Relaxed surfaces of Ba2Hf7O16 (R-3)

Miller indices refer to the conventional cell with roughly a = 6.5 Å, c = 27.1 Å. A slab's termination, or an adsorbate's site, needn't be the most stable one. Unless it was free, the lattice is the bulk crystal's, which may come from another functional.

A (11-23) slab (8 Ba, 28 Hf and 64 O atoms), relaxed in r2SCAN:
100
Lattice="9.7454 0 0 2.1258 10.9443 0 0 0 26.9204" pbc="T T F"
O 4.794 10.459 7.738
O 5.575 0.88 7.983
O 8.495 2.104 7.964
O 9.983 9.517 7.992
O 7.158 8.224 8.072
O 3.934 6.423 8.421
Ba 1.391 1.662 8.527
O 3.281 3.53 8.489
O 6.18 4.31 8.509
Ba 2.862 8.921 8.574
Hf 6.401 10.221 8.722
Hf 7.547 0.454 8.754
Hf 5.015 2.63 9.037
Hf 2.285 5.264 9.007
Hf 5.875 6.671 8.966
Hf 8.979 8.068 9.022
Hf 8.105 3.813 9.068
O 10.211 4.158 9.093
O 10.795 6.979 9.07
O 7.9 6.076 9.394
O 3.839 1.019 9.835
O 5.399 8.557 9.819
O 9.223 0.119 9.885
O 8.314 10.023 9.938
O 6.947 2.085 9.977
O 2.722 5.2 10.893
O 5.61 6.259 10.925
O 8.761 7.804 11.045
O 4.919 3.151 11.06
O 8.034 4.107 11.067
O 1.635 1.21 11.482
O 3.196 9.199 11.485
Hf 7.669 6.105 11.695
Hf 9.723 0.003 11.877
Hf 3.607 1.276 11.854
Ba 0.729 3.636 11.907
Ba 1.426 7.33 11.94
Hf 5.005 8.374 11.884
O 6.029 10.143 11.877
Hf 6.858 2.641 12.045
Hf 8.115 9.61 12.024
Hf 4.302 4.855 12.261
O 5.717 0.871 12.443
O 8.641 1.747 12.374
O 10.142 9.813 12.364
O 3.174 3.173 12.798
O 3.907 6.81 12.806
O 6.957 7.81 12.764
O 6.303 4.678 12.876
O 9.172 5.785 12.98
O 2.699 10.837 13.94
O 3.443 1.001 14.044
O 6.571 2.506 14.123
O 7.965 9.813 14.114
O 4.914 8.813 14.157
O 1.105 3.932 14.546
O 4.028 4.808 14.478
O 1.73 6.81 14.557
Hf 5.443 0.823 14.659
Hf 2.887 3.038 14.875
Hf 3.756 7.013 14.897
Ba 9.017 2.042 15.013
Hf 9.768 5.675 15.043
O 5.842 6.48 15.043
Hf 6.866 8.249 15.037
Ba 10.445 9.293 14.98
Hf 6.139 4.403 15.066
Hf 4.202 10.518 15.226
O 8.11 4.469 15.438
O 8.675 7.424 15.436
O 1.712 1.572 15.854
O 4.827 2.527 15.86
O 3.11 8.819 15.876
O 7.023 0.478 16.028
O 6.261 10.364 15.995
O 2.798 3.593 16.943
O 10.267 5.56 17.035
O 3.557 6.6 16.983
O 5.906 4.66 17.085
O 6.472 8.066 17.101
O 3.971 10.547 17.526
O 9.279 1.52 17.828
Hf 7.461 0.414 17.914
Hf 1.64 1.865 17.853
Hf 4.731 3.048 17.883
Hf 2.892 8.555 17.898
O 10.822 9.644 17.851
Hf 5.997 9.952 17.955
Hf 2.198 5.224 18.167
Hf 5.47 6.402 18.198
Ba 9.009 7.702 18.347
O 3.566 1.368 18.411
O 6.464 2.148 18.432
Ba 8.355 4.017 18.394
O 7.937 10.2 18.5
O 4.713 8.399 18.848
O 4.171 4.798 18.938
O 1.888 7.106 18.928
O 1.25 3.574 18.956
O 7.077 6.164 19.182
